Relaxed surfaces of Li2CdSnSe4 (I-42m)

Miller indices refer to the conventional cell with roughly a = 6.0 Å, c = 11.4 Å. A slab's termination, or an adsorbate's site, needn't be the most stable one. Unless it was free, the lattice is the bulk crystal's, which may come from another functional.

A (001) slab (3 Cd, 6 Li, 12 Se and 3 Sn atoms), relaxed in r2SCAN+rVV10:
24
Lattice="5.8963 0 0 0 5.8963 0 0 0 32.0776" pbc="T T F"
Li 0 2.948 7.893
Se 4.21 1.395 8.563
Se 1.686 4.502 8.563
Cd 0 0 10.12
Sn 2.948 2.948 10.137
Se 1.505 1.541 11.685
Se 4.391 4.356 11.685
Li 2.948 0 13.065
Li 0 2.948 13.109
Se 4.47 1.417 14.488
Se 1.426 4.479 14.488
Sn 0 0 16.039
Cd 2.948 2.948 16.039
Se 1.426 1.417 17.589
Se 4.47 4.479 17.589
Li 2.948 0 19.013
Li 0 2.948 18.968
Se 4.391 1.541 20.393
Se 1.505 4.356 20.393
Sn 2.948 2.948 21.941
Cd 0 0 21.958
Se 1.686 1.395 23.515
Se 4.21 4.502 23.515
Li 0 2.948 24.184

A (112) slab (8 Cd, 16 Li, 32 Se and 8 Sn atoms), relaxed in r2SCAN+rVV10 with the first 24 atoms held:
64
Lattice="8.3386 0 0 0 14.4477 0 0 0 28.0258" pbc="T T F"
Li 2.085 1.201 11.49
Li 6.254 1.201 11.49
Cd 0 4.813 11.49
Sn 4.169 4.813 11.49
Li 2.085 8.425 11.49
Li 6.254 8.425 11.49
Cd 0 12.037 11.49
Sn 4.169 12.037 11.49
Se 2.01 1.261 14
Se 6.328 1.261 14
Se 4.169 4.707 14.026
Se 2.01 8.485 14
Se 6.328 8.485 14
Se 4.169 11.931 14.026
Se 0 4.793 14.148
Se 0 12.017 14.148
Li 2.085 3.607 14.894
Li 6.254 3.607 14.894
Sn 0 7.219 14.894
Cd 4.169 7.219 14.894
Li 2.085 10.831 14.894
Li 6.254 10.831 14.894
Sn 0 14.443 14.894
Cd 4.169 14.443 14.894
Se 6.819 10.869 6.798
Se 2.184 3.535 7.029
Se 6.573 3.54 7.009
Se 0.253 7.403 7.214
Se 0.215 14.421 7.164
Sn 0.807 9.809 7.797
Li 6.654 13.095 7.891
Li 1.926 5.838 8.012
Li 6.857 5.858 8.025
Sn 0.206 2.289 8.08
Li 1.704 12.715 8.121
Cd 4.392 2.976 8.231
Cd 6.048 10.067 8.999
Se 2.176 6.068 10.537
Se 6.17 6.072 10.511
Se 8.302 9.593 10.518
Se 2.178 13.286 10.528
Se 6.158 13.263 10.466
Se 0.024 2.306 10.642
Se 4.139 9.628 10.669
Se 4.187 2.374 10.771
Se 2.262 11.048 17.341
Se 6.119 3.741 17.41
Se 8.328 7.099 17.403
Se 4.187 0.062 17.496
Se 2.269 3.908 17.474
Se 4.12 7.282 17.533
Se 0.025 14.442 17.462
Cd 0.072 2.617 17.705
Se 6.383 10.873 17.669
Li 6.19 6.096 18.134
Li 6.214 13.342 18.208
Sn 4.208 9.697 18.325
Li 2.178 13.377 18.261
Cd 0.326 9.568 18.385
Sn 4.152 2.435 18.547
Li 2.09 6.362 18.681
Se 1.525 8.389 20.455
Se 3.547 9.551 20.784
Se 4.142 2.221 20.912

A (102) slab (5 Cd, 10 Li, 20 Se and 5 Sn atoms), relaxed in r2SCAN+rVV10:
40
Lattice="5.8963 0 0 0 16.6814 0 0 0 22.9019" pbc="T T F"
Se 1.332 4.397 6.931
Se 1.567 12.538 7.129
Se 1.366 0.023 7.227
Se 1.506 8.411 7.153
Li 2.818 6.2 7.429
Li 2.808 14.708 7.537
Cd 2.549 2.371 7.69
Sn 2.623 10.483 7.873
Li 0.208 4.232 9.096
Se 4.44 6.149 9.338
Li 0.116 12.651 9.261
Se 4.517 14.623 9.305
Sn 0.036 0.057 9.354
Se 4.574 2.191 9.418
Cd 0.092 8.232 9.441
Se 4.543 10.544 9.452
Se 1.601 4.162 11.307
Li 3.053 2.084 11.367
Se 1.457 12.401 11.405
Se 1.457 0.121 11.497
Sn 3.035 6.261 11.451
Li 3.053 10.438 11.535
Cd 2.955 14.601 11.451
Se 1.601 8.359 11.595
Se 4.543 1.978 13.45
Cd 0.092 4.29 13.461
Se 4.574 10.331 13.484
Sn 0.036 12.464 13.548
Se 4.44 6.372 13.564
Se 4.517 14.579 13.597
Li 0.116 16.552 13.64
Li 0.208 8.289 13.806
Sn 2.623 2.038 15.029
Cd 2.549 10.15 15.212
Li 2.808 14.495 15.365
Li 2.818 6.321 15.473
Se 1.506 4.11 15.749
Se 1.366 12.498 15.675
Se 1.567 16.665 15.773
Se 1.332 8.124 15.971

A (215) slab (6 Cd, 12 Li, 24 Se and 6 Sn atoms), relaxed in r2SCAN+rVV10 with the first 18 atoms held:
48
Lattice="11.0325 0 0 -3.1544 10.572 0 0 0 24.7827" pbc="T T F"
Cd 3.154 5.871 10.559
Se 7.815 1.488 10.707
Li 5.519 2.464 10.999
Se 7.079 8.672 11.322
Sn 4.73 9.629 11.438
Se -1.586 5.38 11.617
Li 7.095 6.223 11.878
Se 0.888 1.834 12.107
Cd 9.46 2.816 12.317
Se -0.066 9.005 12.465
Li -2.362 9.981 12.757
Se 2.352 5.618 13.08
Sn 0.003 6.575 13.197
Se 4.72 2.326 13.376
Li 2.368 3.168 13.636
Se 4.04 9.351 13.865
Cd 1.579 10.333 14.076
Se 6.239 5.95 14.224
Se 6.407 7.731 6.962
Se 8.904 4.063 7.366
Se 0.195 1.139 7.945
Sn 7.68 5.987 8.267
Li 8.923 1.926 8.514
Li 4.71 6.977 8.478
Cd 7.77 9.289 8.676
Se 1.935 4.453 8.794
Se -1.289 7.548 8.812
Li -0.438 5.162 8.905
Sn 1.792 2.069 9.668
Se 3.992 0.94 9.758
Se 3.136 8.439 9.846
Li 0.533 9.045 9.926
Se 5.848 5.089 10.037
Li 3.832 6.989 14.669
Se 8.663 2.503 14.859
Sn 6.323 3.482 14.995
Cd 8.109 7.307 15.267
Se 7.808 9.916 15.319
Li 8.508 0.133 15.407
Se -0.621 6.3 15.722
Li -0.719 3.848 15.996
Sn 1.912 0.668 16.119
Se 1.664 3.108 16.248
Se 0.899 10.226 16.718
Li 1.037 7.714 16.868
Se 3.372 7.295 17.12
Cd 3.923 4.908 17.18
Se 5.79 3.232 17.428
